Relaxed structures from a DFT study of CO adsorbed on AlN(0001), with NH2 on three in four of the top Al atoms and NH3 on the rest

They can include metastable forms and reference structures, such as a clean host or a free molecule. Learned potentials proposed many of the starting structures, and made any amorphous part.

A slab (Al48CH36N60O), relaxed in r2SCAN+rVV10 with the first 57 atoms held:
146
Lattice="10.7517 0 0 -5.3759 9.3113 0 0 0 29" pbc="T T F"
H 1.787 0.009 5
H -0.886 1.552 5
H 1.786 3.095 5
H 7.163 3.113 5
H 4.49 4.656 5
H 1.787 6.216 5
H 7.163 6.199 5
H -0.885 7.759 5
H 1.787 9.303 5
N 7.169 0.002 6.022
N 4.48 1.552 6.023
N 9.854 1.552 6.022
N 1.793 3.106 6.022
N 7.169 3.103 6.022
N -0.896 4.656 6.023
N 4.478 4.656 6.022
N -3.583 6.209 6.023
N 1.793 6.206 6.022
N -0.897 7.76 6.023
N 4.48 7.759 6.023
N -3.583 9.31 6.023
Al 3.621 0.063 6.587
Al 0.896 1.552 6.617
Al 6.199 1.552 6.587
Al 3.62 3.041 6.587
Al -1.755 3.167 6.587
Al 0.823 4.656 6.587
Al 6.272 4.656 6.617
Al -1.755 6.144 6.587
Al 3.62 6.271 6.587
Al 0.896 7.76 6.617
Al 6.199 7.759 6.587
Al 3.621 9.248 6.587
N 3.584 0 8.482
N 8.96 0 8.482
N 0.896 1.552 8.482
N 6.272 1.552 8.482
N -1.792 3.104 8.482
N 3.584 3.104 8.482
N 0.896 4.656 8.482
N 6.272 4.656 8.482
N -1.792 6.207 8.482
N 3.584 6.207 8.482
N -4.48 7.759 8.482
N 0.896 7.759 8.482
Al 1.792 0 9.07
Al 7.168 0 9.07
Al -0.896 1.552 9.07
Al 4.48 1.552 9.07
Al 1.792 3.104 9.07
Al 7.168 3.104 9.07
Al -0.896 4.656 9.07
Al 4.48 4.656 9.07
Al -3.584 6.207 9.07
Al 1.792 6.207 9.07
Al -0.896 7.759 9.07
Al 4.48 7.759 9.07
N 1.791 0.007 10.945
N 7.162 6.203 10.945
N -0.889 7.757 10.945
N -0.892 1.548 10.951
N 4.481 1.554 10.958
N 1.787 3.103 10.951
N 7.169 3.108 10.951
N -0.894 4.654 10.957
N 4.483 4.652 10.951
N 1.794 6.213 10.951
N 4.478 7.759 10.958
N 1.788 9.31 10.951
Al 8.954 0.003 11.567
Al 0.895 1.554 11.582
Al 6.278 1.556 11.567
Al 3.576 3.107 11.566
Al 8.96 3.096 11.566
Al 0.903 4.661 11.566
Al 6.271 4.654 11.582
Al -1.798 6.211 11.552
Al 3.585 6.199 11.568
Al -4.473 7.763 11.553
Al 0.898 7.759 11.581
Al -1.793 9.304 11.552
N -1.783 3.095 13.45
N -1.804 6.211 13.427
N -4.47 7.768 13.428
N -1.789 9.299 13.427
N 0.896 1.554 13.461
N 6.275 1.563 13.451
N 3.565 3.099 13.451
N 0.902 4.675 13.451
N 6.271 4.654 13.461
N 3.598 6.193 13.453
N 0.898 7.759 13.46
N 3.572 9.308 13.452
Al 4.475 1.545 13.969
Al -0.899 4.663 13.965
Al 4.49 7.758 13.971
Al 1.801 0.005 14.063
Al 7.155 0.004 14.09
Al 9.858 1.538 14.089
Al 1.768 3.111 14.085
Al 7.179 3.113 14.089
Al 4.486 4.631 14.086
Al 1.809 6.225 14.087
Al 7.16 6.213 14.063
Al -0.897 7.749 14.058
N 1.879 0.105 15.925
N 7.004 0.054 15.934
N 9.892 1.387 15.933
N 4.423 1.471 15.9
N 1.581 3.171 15.927
N 7.302 3.219 15.933
N 4.536 4.441 15.928
N -0.942 4.751 15.896
N 7.038 6.232 15.923
N 1.952 6.36 15.927
N -0.853 7.644 15.922
N 4.586 7.754 15.902
H 1.032 0.575 16.24
H 5.211 0.888 16.211
H 3.518 1.032 16.174
H -1.841 4.363 16.209
H 7.074 5.266 16.247
H -0.871 5.756 16.161
H 5.42 7.189 16.175
H -0.02 8.144 16.23
H 4.702 8.727 16.211
H 4.52 2.424 16.265
H -0.166 4.199 16.272
H 3.716 7.366 16.275
H 7.181 0.917 16.427
H 9.062 1.101 16.43
H 7.965 2.637 16.421
H 1.782 4.045 16.391
H 3.679 4.193 16.403
H 2.62 5.758 16.389
H -2.938 6.679 16.397
H -1.612 8.129 16.387
H -3.52 8.527 16.409
H -0.35 2.082 16.462
H 1.892 2.406 16.511
H 6.449 3.313 16.469
H 5.056 5.09 16.503
H 1.146 6.468 16.528
H 1.973 8.576 16.465
C -0.44 6.49 18.783
O -1.382 6.9 19.247

A slab (Al48CH36N60O), relaxed in r2SCAN+rVV10 with the first 57 atoms held:
146
Lattice="10.7517 0 0 -5.3759 9.3113 0 0 0 29" pbc="T T F"
H 1.787 0.009 5
H -0.886 1.552 5
H 1.786 3.095 5
H 7.163 3.113 5
H 4.49 4.656 5
H 1.787 6.216 5
H 7.163 6.199 5
H -0.885 7.759 5
H 1.787 9.303 5
N 7.169 0.002 6.022
N 4.48 1.552 6.023
N 9.854 1.552 6.022
N 1.793 3.106 6.022
N 7.169 3.103 6.022
N -0.896 4.656 6.023
N 4.478 4.656 6.022
N -3.583 6.209 6.023
N 1.793 6.206 6.022
N -0.897 7.76 6.023
N 4.48 7.759 6.023
N -3.583 9.31 6.023
Al 3.621 0.063 6.587
Al 0.896 1.552 6.617
Al 6.199 1.552 6.587
Al 3.62 3.041 6.587
Al -1.755 3.167 6.587
Al 0.823 4.656 6.587
Al 6.272 4.656 6.617
Al -1.755 6.144 6.587
Al 3.62 6.271 6.587
Al 0.896 7.76 6.617
Al 6.199 7.759 6.587
Al 3.621 9.248 6.587
N 3.584 0 8.482
N 8.96 0 8.482
N 0.896 1.552 8.482
N 6.272 1.552 8.482
N -1.792 3.104 8.482
N 3.584 3.104 8.482
N 0.896 4.656 8.482
N 6.272 4.656 8.482
N -1.792 6.207 8.482
N 3.584 6.207 8.482
N -4.48 7.759 8.482
N 0.896 7.759 8.482
Al 1.792 0 9.07
Al 7.168 0 9.07
Al -0.896 1.552 9.07
Al 4.48 1.552 9.07
Al 1.792 3.104 9.07
Al 7.168 3.104 9.07
Al -0.896 4.656 9.07
Al 4.48 4.656 9.07
Al -3.584 6.207 9.07
Al 1.792 6.207 9.07
Al -0.896 7.759 9.07
Al 4.48 7.759 9.07
N 1.79 0.007 10.945
N 7.162 6.203 10.945
N -0.889 7.757 10.945
N -0.892 1.548 10.952
N 4.481 1.554 10.958
N 1.787 3.103 10.951
N 7.169 3.108 10.951
N -0.894 4.654 10.958
N 4.483 4.652 10.951
N 1.794 6.212 10.951
N 4.478 7.759 10.958
N 1.788 9.31 10.951
Al 8.954 0.003 11.567
Al 0.895 1.554 11.582
Al 6.278 1.556 11.567
Al 3.576 3.107 11.567
Al 8.96 3.096 11.566
Al 0.903 4.661 11.566
Al 6.271 4.654 11.582
Al -1.798 6.211 11.552
Al 3.585 6.199 11.568
Al -4.474 7.762 11.553
Al 0.898 7.759 11.581
Al -1.793 9.305 11.552
N -1.783 3.095 13.45
N -1.805 6.211 13.426
N -4.47 7.768 13.428
N -1.79 9.299 13.427
N 0.896 1.554 13.461
N 6.275 1.563 13.452
N 3.564 3.099 13.452
N 0.902 4.675 13.451
N 6.271 4.655 13.461
N 3.598 6.193 13.453
N 0.898 7.759 13.46
N 3.572 9.308 13.452
Al 4.474 1.544 13.969
Al -0.899 4.663 13.966
Al 4.489 7.758 13.971
Al 1.801 0.004 14.064
Al 7.154 0.004 14.09
Al 9.858 1.538 14.089
Al 1.768 3.111 14.086
Al 7.179 3.113 14.088
Al 4.486 4.631 14.086
Al 1.809 6.225 14.086
Al 7.16 6.213 14.064
Al -0.897 7.749 14.057
N 1.878 0.101 15.925
N 7.003 0.051 15.934
N 9.89 1.385 15.932
N 4.423 1.469 15.901
N 1.58 3.168 15.928
N 7.3 3.218 15.932
N 4.535 4.44 15.928
N -0.943 4.749 15.896
N 7.04 6.231 15.925
N 1.953 6.359 15.927
N -0.857 7.643 15.92
N 4.585 7.753 15.902
H 1.03 0.57 16.241
H 5.211 0.887 16.211
H 3.518 1.028 16.175
H -1.843 4.358 16.204
H 7.066 5.264 16.244
H -0.875 5.753 16.165
H 5.419 7.189 16.175
H -0.024 8.142 16.231
H 4.699 8.726 16.211
H 4.519 2.42 16.267
H -0.168 4.196 16.27
H 3.715 7.363 16.273
H 7.181 0.911 16.43
H 9.059 1.099 16.427
H 7.96 2.632 16.421
H 1.78 4.04 16.398
H 3.678 4.188 16.399
H 2.617 5.751 16.386
H -2.931 6.667 16.401
H -1.617 8.126 16.384
H -3.524 8.52 16.404
H -0.352 2.079 16.464
H 1.888 2.401 16.51
H 6.445 3.31 16.465
H 5.05 5.091 16.505
H 1.145 6.464 16.526
H 1.972 8.57 16.462
C -0.433 6.548 18.776
O -1.38 6.964 19.225

A slab (Al48CH36N60O), relaxed in r2SCAN+rVV10 with the first 57 atoms held:
146
Lattice="10.7517 0 0 -5.3759 9.3113 0 0 0 29" pbc="T T F"
H 1.787 0.009 5
H -0.886 1.552 5
H 1.786 3.095 5
H 7.163 3.113 5
H 4.49 4.656 5
H 1.787 6.216 5
H 7.163 6.199 5
H -0.885 7.759 5
H 1.787 9.303 5
N 7.169 0.002 6.022
N 4.48 1.552 6.023
N 9.854 1.552 6.022
N 1.793 3.106 6.022
N 7.169 3.103 6.022
N -0.896 4.656 6.023
N 4.478 4.656 6.022
N -3.583 6.209 6.023
N 1.793 6.206 6.022
N -0.897 7.76 6.023
N 4.48 7.759 6.023
N -3.583 9.31 6.023
Al 3.621 0.063 6.587
Al 0.896 1.552 6.617
Al 6.199 1.552 6.587
Al 3.62 3.041 6.587
Al -1.755 3.167 6.587
Al 0.823 4.656 6.587
Al 6.272 4.656 6.617
Al -1.755 6.144 6.587
Al 3.62 6.271 6.587
Al 0.896 7.76 6.617
Al 6.199 7.759 6.587
Al 3.621 9.248 6.587
N 3.584 0 8.482
N 8.96 0 8.482
N 0.896 1.552 8.482
N 6.272 1.552 8.482
N -1.792 3.104 8.482
N 3.584 3.104 8.482
N 0.896 4.656 8.482
N 6.272 4.656 8.482
N -1.792 6.207 8.482
N 3.584 6.207 8.482
N -4.48 7.759 8.482
N 0.896 7.759 8.482
Al 1.792 0 9.07
Al 7.168 0 9.07
Al -0.896 1.552 9.07
Al 4.48 1.552 9.07
Al 1.792 3.104 9.07
Al 7.168 3.104 9.07
Al -0.896 4.656 9.07
Al 4.48 4.656 9.07
Al -3.584 6.207 9.07
Al 1.792 6.207 9.07
Al -0.896 7.759 9.07
Al 4.48 7.759 9.07
N 1.791 0.007 10.945
N 7.162 6.203 10.945
N -0.889 7.757 10.945
N -0.893 1.549 10.952
N 4.481 1.554 10.958
N 1.787 3.103 10.951
N 7.169 3.108 10.952
N -0.895 4.654 10.958
N 4.483 4.652 10.951
N 1.794 6.212 10.951
N 4.478 7.759 10.957
N 1.788 9.31 10.952
Al 8.953 0.003 11.567
Al 0.895 1.554 11.581
Al 6.278 1.556 11.567
Al 3.576 3.107 11.567
Al 8.96 3.097 11.567
Al 0.903 4.661 11.567
Al 6.271 4.654 11.582
Al -1.798 6.212 11.553
Al 3.585 6.199 11.567
Al -4.474 7.762 11.552
Al 0.898 7.759 11.582
Al -1.792 9.304 11.552
N -1.805 6.212 13.428
N -4.471 7.768 13.427
N -1.788 9.299 13.426
N 0.896 1.554 13.459
N 6.275 1.564 13.452
N -1.783 3.096 13.451
N 3.564 3.099 13.452
N 0.901 4.675 13.452
N 6.27 4.654 13.461
N 3.598 6.193 13.453
N 0.898 7.759 13.462
N 3.572 9.307 13.451
Al 4.474 1.544 13.97
Al -0.9 4.665 13.97
Al 4.489 7.758 13.972
Al 1.803 0.003 14.058
Al 7.155 0.004 14.09
Al 9.858 1.538 14.085
Al 1.768 3.111 14.086
Al 7.179 3.113 14.089
Al 4.486 4.631 14.085
Al 1.81 6.224 14.086
Al 7.159 6.214 14.063
Al -0.897 7.75 14.063
N 1.87 0.102 15.919
N 7.005 0.056 15.934
N 9.892 1.39 15.931
N 4.42 1.467 15.901
N 1.576 3.162 15.928
N 7.296 3.219 15.933
N 4.532 4.439 15.928
N -0.943 4.755 15.902
N 7.035 6.231 15.924
N 1.946 6.359 15.928
N -0.855 7.639 15.924
N 4.578 7.745 15.902
H 1.008 0.564 16.209
H 5.207 0.884 16.212
H 3.516 1.027 16.175
H -1.841 4.362 16.212
H 7.061 5.263 16.241
H -0.877 5.761 16.172
H 5.412 7.181 16.177
H -0.029 8.145 16.242
H 4.689 8.71 16.233
H 4.516 2.417 16.269
H -0.166 4.202 16.274
H 3.708 7.348 16.268
H 7.176 0.92 16.425
H 9.057 1.106 16.422
H -0.367 2.106 16.45
H 7.955 2.637 16.428
H 1.783 4.027 16.405
H 3.673 4.184 16.396
H 2.591 5.744 16.404
H -2.939 6.666 16.406
H -1.621 8.1 16.398
H -3.54 8.519 16.395
H 1.878 2.388 16.505
H 6.439 3.315 16.463
H 5.042 5.091 16.507
H 1.125 6.486 16.503
H 1.976 8.58 16.468
C 0.289 0.473 18.826
O 0.737 1.471 19.1
